Relaxed surfaces of SrSnO3 (I4/mcm)

Miller indices refer to the conventional cell with roughly a = 5.7 Å, c = 8.3 Å. A slab's termination, or an adsorbate's site, needn't be the most stable one. Unless it was free, the lattice is the bulk crystal's, which may come from another functional.

A (100) slab (36 O, 12 Sn and 12 Sr atoms), relaxed in r2SCAN with the first 20 atoms held:
60
Lattice="5.6755 8.2254 0 -5.6755 8.2254 0 0 0 23.3217" pbc="T T F"
O -1.715 4.113 9.288
O -3.961 8.225 9.288
O 1.715 8.225 9.288
O -1.715 12.338 9.288
Sn 0 0 10.411
O 0 2.056 10.411
Sn 0 4.113 10.411
Sr -2.838 6.169 10.411
O 0 6.169 10.411
Sr 2.838 6.169 10.411
Sn 0 8.225 10.411
Sr -2.838 10.282 10.411
O 0 10.282 10.411
Sr 2.838 10.282 10.411
Sn 0 12.338 10.411
O 0 14.394 10.411
O 1.715 4.113 11.534
O -1.715 8.225 11.534
O 3.961 8.225 11.534
O 1.715 12.338 11.534
O -1.093 4.112 6.449
O -4.585 8.225 6.448
O 1.09 8.224 6.449
O -1.092 12.337 6.447
Sr 0.001 2.056 7.413
Sr -0.002 6.168 7.414
Sr 0 10.282 7.414
Sr -0.001 14.394 7.412
Sn -2.688 4.113 7.56
O -2.837 6.169 7.578
O 2.841 6.17 7.579
Sn -2.989 8.226 7.559
Sn 2.686 8.225 7.559
O -2.837 10.281 7.577
O 2.836 10.282 7.577
Sn -2.688 12.338 7.558
O 1.161 4.113 8.57
O -1.162 8.225 8.571
O 4.514 8.228 8.57
O 1.161 12.34 8.571
O 1.161 8.221 12.249
O -1.161 4.107 12.252
O -4.515 8.218 12.251
O -1.162 12.333 12.252
O -2.828 6.167 13.245
O 2.842 6.168 13.245
O -2.849 10.279 13.243
O 2.825 10.279 13.244
Sn 2.687 4.113 13.264
Sn -2.687 8.225 13.263
Sn 2.989 8.225 13.264
Sn 2.689 12.337 13.263
Sr 0.005 2.056 13.41
Sr 0 6.169 13.407
Sr 0.006 10.283 13.41
Sr -0.005 14.394 13.411
O 1.092 4.115 14.374
O -1.09 8.228 14.371
O 4.585 8.228 14.373
O 1.094 12.341 14.374

A (100) slab with CO added as an adsorbate (1 C, 37 O, 12 Sn and 12 Sr atoms), relaxed in r2SCAN with the first 20 atoms held:
62
Lattice="5.6755 8.2254 0 -5.6755 8.2254 0 0 0 23.3217" pbc="T T F"
O -1.093 4.112 6.449
O -4.585 8.225 6.448
O 1.09 8.224 6.449
O -1.092 12.337 6.447
Sr 0.001 2.056 7.413
Sr -0.002 6.168 7.414
Sr 0 10.282 7.414
Sr -0.001 14.394 7.412
Sn -2.688 4.113 7.56
O -2.837 6.169 7.578
O 2.841 6.17 7.579
Sn -2.989 8.226 7.559
Sn 2.686 8.225 7.559
O -2.837 10.281 7.577
O 2.836 10.282 7.577
Sn -2.688 12.338 7.558
O 1.161 4.113 8.57
O -1.162 8.225 8.571
O 4.514 8.228 8.57
O 1.161 12.34 8.572
O -1.714 4.095 9.346
O -3.966 8.207 9.345
O 1.713 8.204 9.344
O -1.711 12.32 9.343
Sr -2.821 6.177 10.33
Sr 2.858 6.178 10.325
Sr -2.858 10.291 10.325
Sr 2.82 10.286 10.329
O 0.048 2.054 10.373
Sn -0.008 4.11 10.386
O -0.055 6.165 10.37
Sn -5.673 8.222 10.384
Sn 0.004 8.219 10.381
O 0.056 10.273 10.363
Sn -0.004 12.329 10.383
O -0.05 14.388 10.384
O 1.747 4.149 11.323
O -1.748 8.264 11.33
O 3.926 8.263 11.33
O 1.75 12.367 11.328
O -1.113 4.06 12.245
O -4.569 8.174 12.236
O 1.118 8.167 12.238
O -1.112 12.255 12.232
Sn 2.689 4.111 13.09
O 2.974 6.148 13.053
O -2.758 6.164 13.084
Sn -2.699 8.232 13.097
Sn 2.987 8.217 13.104
O -2.963 10.275 13.083
O 2.753 10.269 13.095
Sn 2.689 12.338 13.1
Sr 0.024 2.05 13.377
Sr -0.037 6.188 13.385
Sr 0.041 10.268 13.374
Sr -0.024 14.38 13.351
O 1.151 4.164 14.279
O 4.535 8.243 14.274
O -1.156 8.272 14.269
O 1.134 12.363 14.262
C 1.662 6.724 15.793
O 2.164 6.438 16.758

A (100) slab with CO added as an adsorbate (1 C, 37 O, 12 Sn and 12 Sr atoms), relaxed in r2SCAN with the first 20 atoms held:
62
Lattice="5.6755 8.2254 0 -5.6755 8.2254 0 0 0 23.3217" pbc="T T F"
O -1.093 4.112 6.449
O -4.585 8.225 6.448
O 1.09 8.224 6.449
O -1.092 12.337 6.447
Sr 0.001 2.056 7.413
Sr -0.002 6.168 7.414
Sr 0 10.282 7.414
Sr -0.001 14.394 7.412
Sn -2.688 4.113 7.56
O -2.837 6.169 7.578
O 2.841 6.17 7.579
Sn -2.989 8.226 7.559
Sn 2.686 8.225 7.559
O -2.837 10.281 7.577
O 2.836 10.282 7.577
Sn -2.688 12.338 7.558
O 1.161 4.113 8.57
O -1.162 8.225 8.571
O 4.514 8.228 8.57
O 1.161 12.34 8.572
O -1.713 4.094 9.346
O -3.965 8.207 9.344
O 1.713 8.205 9.344
O -1.71 12.319 9.342
Sr -2.818 6.178 10.329
Sr 2.86 6.179 10.324
Sr -2.859 10.292 10.325
Sr 2.818 10.289 10.326
O 0.051 2.055 10.374
Sn -0.008 4.111 10.386
O -0.056 6.166 10.363
Sn -5.673 8.222 10.383
Sn 0.005 8.219 10.381
O 0.061 10.273 10.364
Sn -0.004 12.329 10.383
O -0.053 14.388 10.383
O 1.747 4.152 11.323
O -1.746 8.266 11.33
O 3.926 8.268 11.326
O 1.751 12.372 11.327
O -1.111 4.064 12.246
O -4.568 8.173 12.234
O 1.119 8.163 12.238
O -1.11 12.252 12.23
Sn 2.692 4.112 13.089
O 2.983 6.149 13.052
O -2.755 6.165 13.086
Sn -2.698 8.232 13.097
Sn 2.989 8.22 13.1
O -2.965 10.276 13.081
O 2.751 10.271 13.089
Sn 2.689 12.34 13.1
Sr -0.026 14.381 13.35
Sr 0.027 2.052 13.372
Sr -0.035 6.19 13.395
Sr 0.042 10.268 13.372
O 1.156 4.166 14.278
O 4.536 8.248 14.271
O -1.156 8.274 14.269
O 1.135 12.364 14.261
C 1.725 6.692 15.802
O 2.316 6.39 16.71

A (100) slab (36 O, 12 Sn and 12 Sr atoms), relaxed in r2SCAN with the first 20 atoms held:
60
Lattice="5.6755 8.2254 0 -5.6755 8.2254 0 0 0 23.3217" pbc="T T F"
O -1.093 4.112 6.449
O -4.585 8.225 6.448
O 1.09 8.224 6.449
O -1.092 12.337 6.447
Sr 0.001 2.056 7.413
Sr -0.002 6.168 7.414
Sr 0 10.282 7.414
Sr -0.001 14.394 7.412
Sn -2.688 4.113 7.56
O -2.837 6.169 7.578
O 2.841 6.17 7.579
Sn -2.989 8.226 7.559
Sn 2.686 8.225 7.559
O -2.837 10.281 7.577
O 2.836 10.282 7.577
Sn -2.688 12.338 7.558
O 1.161 4.113 8.57
O -1.162 8.225 8.571
O 4.514 8.228 8.57
O 1.161 12.34 8.572
O -1.712 4.099 9.344
O -3.964 8.212 9.344
O 1.712 8.211 9.344
O -1.712 12.323 9.343
Sr -2.824 6.177 10.329
Sr 2.854 6.178 10.329
Sr -2.853 10.29 10.329
Sr 2.823 10.29 10.329
O 0.041 2.055 10.378
Sn -0.006 4.111 10.383
O -0.042 6.167 10.377
Sn -5.671 8.223 10.382
Sn 0.004 8.223 10.382
O 0.04 10.279 10.375
Sn -0.006 12.335 10.382
O -0.044 14.392 10.374
O 1.747 4.143 11.326
O -1.747 8.256 11.329
O 3.928 8.256 11.328
O 1.747 12.369 11.327
O -1.122 4.072 12.233
O -4.557 8.182 12.232
O 1.117 8.181 12.236
O -1.119 12.293 12.232
Sn 2.684 4.118 13.101
O -2.763 6.165 13.089
O 2.919 6.164 13.087
Sn -2.687 8.231 13.102
Sn 2.989 8.23 13.101
O -2.921 10.278 13.089
O 2.756 10.278 13.086
Sn 2.682 12.342 13.101
Sr 0.026 2.054 13.357
Sr -0.033 6.167 13.36
Sr 0.027 10.279 13.361
Sr -0.029 14.393 13.36
O 1.127 4.143 14.256
O -1.13 8.254 14.26
O 4.547 8.256 14.257
O 1.126 12.366 14.259

A (100) slab with H2O added as an adsorbate (2 H, 37 O, 12 Sn and 12 Sr atoms), relaxed in r2SCAN with the first 20 atoms held:
63
Lattice="5.6755 8.2254 0 -5.6755 8.2254 0 0 0 23.3217" pbc="T T F"
O -1.093 4.112 6.449
O -4.585 8.225 6.448
O 1.09 8.224 6.449
O -1.092 12.337 6.447
Sr 0.001 2.056 7.413
Sr -0.002 6.168 7.414
Sr 0 10.282 7.414
Sr -0.001 14.394 7.412
Sn -2.688 4.113 7.56
O -2.837 6.169 7.578
O 2.841 6.17 7.579
Sn -2.989 8.226 7.559
Sn 2.686 8.225 7.559
O -2.837 10.281 7.577
O 2.836 10.282 7.577
Sn -2.688 12.338 7.558
O 1.161 4.113 8.57
O -1.162 8.225 8.571
O 4.514 8.228 8.57
O 1.161 12.34 8.572
O -3.97 8.257 9.341
O 1.713 8.252 9.346
O -1.707 12.349 9.342
O -1.717 4.111 9.351
Sr -2.857 6.162 10.315
O 0.044 6.17 10.29
Sr 2.808 6.157 10.316
Sr -2.819 10.274 10.315
Sr 2.85 10.269 10.335
O 0.061 14.401 10.335
O -0.059 2.061 10.417
Sn -0.013 4.126 10.394
Sn 0.004 8.219 10.383
Sn 5.673 8.225 10.379
O -0.04 10.285 10.404
Sn 0.002 12.348 10.381
O 1.744 4.096 11.327
O -1.753 8.168 11.311
O 3.922 8.163 11.334
O 1.757 12.319 11.331
O 1.103 8.246 12.245
O -4.569 8.26 12.237
O -1.097 12.439 12.228
O -1.091 4.185 12.272
O -2.711 10.301 12.966
Sn 2.706 4.102 13.076
O -2.911 6.187 13.112
O 2.707 6.155 13.138
Sn -2.693 8.239 13.079
Sn 2.975 8.202 13.104
O 2.921 10.28 13.059
Sn 2.699 12.342 13.105
Sr -0.052 2.03 13.333
Sr -0.017 10.298 13.329
Sr 0.051 14.399 13.389
Sr -0.019 6.234 13.519
O 1.229 3.915 14.33
O 4.53 8.187 14.263
O -1.165 8.284 14.262
O 1.143 12.306 14.262
H 0.931 4.89 15.491
O 0.461 5.693 15.905
H 0.872 5.916 16.739

A (100) slab with H2O added as an adsorbate (2 H, 37 O, 12 Sn and 12 Sr atoms), relaxed in r2SCAN with the first 20 atoms held:
63
Lattice="5.6755 8.2254 0 -5.6755 8.2254 0 0 0 23.3217" pbc="T T F"
O -1.093 4.112 6.449
O -4.585 8.225 6.448
O 1.09 8.224 6.449
O -1.092 12.337 6.447
Sr 0.001 2.056 7.413
Sr -0.002 6.168 7.414
Sr 0 10.282 7.414
Sr -0.001 14.394 7.412
Sn -2.688 4.113 7.56
O -2.837 6.169 7.578
O 2.841 6.17 7.579
Sn -2.989 8.226 7.559
Sn 2.686 8.225 7.559
O -2.837 10.281 7.577
O 2.836 10.282 7.577
Sn -2.688 12.338 7.558
O 1.161 4.113 8.57
O -1.162 8.225 8.571
O 4.514 8.228 8.57
O 1.161 12.34 8.572
O -1.711 4.131 9.345
O -3.967 8.241 9.342
O 1.715 8.228 9.348
O -1.717 12.363 9.342
Sr -2.855 6.164 10.325
Sr 2.817 6.155 10.329
Sr -2.824 10.282 10.326
O -0.043 10.287 10.311
Sr 2.848 10.272 10.327
Sn 0.001 0.003 10.378
O -0.045 2.06 10.373
Sn -0.005 4.117 10.386
O 0.043 6.178 10.404
Sn 0.006 8.241 10.387
Sn -0.005 12.335 10.378
O 0.046 14.397 10.385
O 1.737 4.083 11.349
O -1.751 8.206 11.321
O 3.924 8.194 11.33
O 1.749 12.298 11.33
O -1.105 4.149 12.239
O -4.568 8.26 12.231
O -1.108 12.374 12.211
O 1.101 8.326 12.251
Sn 2.717 4.113 13.109
O -2.902 6.173 13.059
O 2.706 6.177 13.068
Sn -2.692 8.225 13.089
Sn 2.979 8.224 13.099
O -2.797 10.284 13.059
O 2.956 10.291 13.119
Sn 2.694 12.331 13.099
Sr 0.019 6.176 13.333
Sr 0.042 14.391 13.31
Sr -0.025 2.052 13.355
Sr -0.078 10.321 13.469
O 1.142 4.072 14.326
O -1.151 8.192 14.269
O 4.533 8.156 14.264
O 1.149 12.337 14.274
H 2.426 4.013 15.335
O -2.215 12.226 15.322
H -1.921 13.021 15.779

A (100) slab with H2O added as an adsorbate (2 H, 37 O, 12 Sn and 12 Sr atoms), relaxed in r2SCAN with the first 20 atoms held:
63
Lattice="5.6755 8.2254 0 -5.6755 8.2254 0 0 0 23.3217" pbc="T T F"
O -1.093 4.112 6.449
O -4.585 8.225 6.448
O 1.09 8.224 6.449
O -1.092 12.337 6.447
Sr 0.001 2.056 7.413
Sr -0.002 6.168 7.414
Sr 0 10.282 7.414
Sr -0.001 14.394 7.412
Sn -2.688 4.113 7.56
O -2.837 6.169 7.578
O 2.841 6.17 7.579
Sn -2.989 8.226 7.559
Sn 2.686 8.225 7.559
O -2.837 10.281 7.577
O 2.836 10.282 7.577
Sn -2.688 12.338 7.558
O 1.161 4.113 8.57
O -1.162 8.225 8.571
O 4.514 8.228 8.57
O 1.161 12.34 8.572
O 1.716 8.196 9.348
O -3.959 8.269 9.349
O -1.733 12.344 9.335
O -1.705 4.117 9.352
O 0.001 10.294 10.235
O 0.03 14.385 10.227
Sr 2.82 6.13 10.33
Sr -2.864 6.184 10.327
Sr -2.84 10.317 10.331
Sr 2.82 10.264 10.324
O -0.02 2.039 10.443
Sn 0 4.113 10.396
O 0.002 6.188 10.439
Sn -0.005 8.263 10.369
Sn -0.001 12.341 10.357
Sn -0.005 16.415 10.369
O 3.918 8.163 11.333
O -1.755 8.268 11.335
O 1.747 12.327 11.344
O 1.717 4.106 11.428
O -1.113 12.353 12.127
O -1.055 4.119 12.241
O -4.603 8.096 12.241
O 1.073 8.369 12.242
O -2.733 6.172 13.057
O 2.586 6.169 13.077
Sn -2.736 8.24 13.085
Sn 2.943 8.209 13.086
O -3.059 10.286 13.069
O 2.969 10.278 13.062
Sn 2.757 12.335 13.077
Sr -0.065 1.942 13.215
Sn 2.758 4.117 13.168
Sr -0.069 6.29 13.212
Sr -0.059 10.415 13.545
Sr -0.046 14.266 13.555
O 4.482 8.143 14.275
O -1.199 8.302 14.273
O 1.305 12.331 14.345
O 0.995 4.105 14.358
O -1.59 12.35 14.737
H 1.241 4.119 15.287
H -1.96 12.35 15.623
